Relaxed point defects in K2CdTe2 (Ibam)

Each is one defect in a periodic cell, named by the atoms that it adds and removes. Nearby atoms may have rearranged, and its site needn't be the most stable one. Unless it was free, the lattice is the bulk crystal's, which may come from another functional.

One Cd vacancy (Cd11K24Te24), relaxed in r2SCAN+rVV10:
59
Lattice="-11.1254 7.0886 3.5577 11.1254 7.0886 -3.5577 0 14.1773 -14.2307" pbc="T T T"
K 9.158 19.321 -14.556
Te 5.469 19.79 -14.262
K 5.16 16.323 -14.183
K 1.234 19.341 -14.173
Te 2.155 22.859 -14.181
Te 0.868 15.835 -13.561
Cd 3.781 21.249 -12.463
Cd -3.781 21.249 -12.44
Te -0.868 15.835 -11.343
Te 6.028 15.856 -10.67
K -5.16 16.323 -10.721
K -1.234 19.341 -10.731
Te 2.274 19.574 -10.706
Te -2.155 22.859 -10.723
K 1.375 23.19 -10.653
K 2.624 16.008 -10.56
Te -5.469 19.79 -10.642
Te 1.787 12.372 -10.5
K -9.158 19.321 -10.348
Cd 0.223 14.12 -9.089
Cd 7.481 14.151 -8.908
Cd -3.701 21.246 -8.938
Te -1.538 12.735 -7.268
K -1.377 9.169 -7.179
Te 1.493 15.821 -7.159
Te -2.131 19.633 -7.186
Te 2.118 8.644 -7.121
K 6.05 9.076 -7.106
K 2.394 12.137 -7.08
K -4.99 12.233 -7.147
Te 5.886 12.575 -7.134
Te -5.784 15.761 -7.115
K 5.076 16.165 -7.125
K -5.979 19.233 -7.091
K 1.362 19.282 -7.145
K -2.293 16.192 -6.984
Cd -7.395 14.171 -5.354
Cd 3.644 7.063 -5.323
Cd 0 14.163 -5.337
K 8.501 8.919 -3.671
Te -2.118 8.644 -3.552
Te 5.098 8.768 -3.561
K -2.394 12.137 -3.593
K -1.362 5.104 -3.528
Te 2.131 5.456 -3.487
K 1.377 9.169 -3.494
K 4.99 12.233 -3.527
Te -5.886 12.575 -3.539
Te -1.493 15.821 -3.514
Te 1.538 12.735 -3.405
Cd -3.731 7.082 -1.761
Cd 3.701 7.069 -1.735
Cd -0.223 14.12 -1.584
Te -1.787 12.372 -0.173
K -8.832 9.104 -0.131
Te -2.274 5.397 0.033
Te -5.341 8.673 -0.001
K -1.375 9.013 -0.02
K -5.147 12.144 -0.025
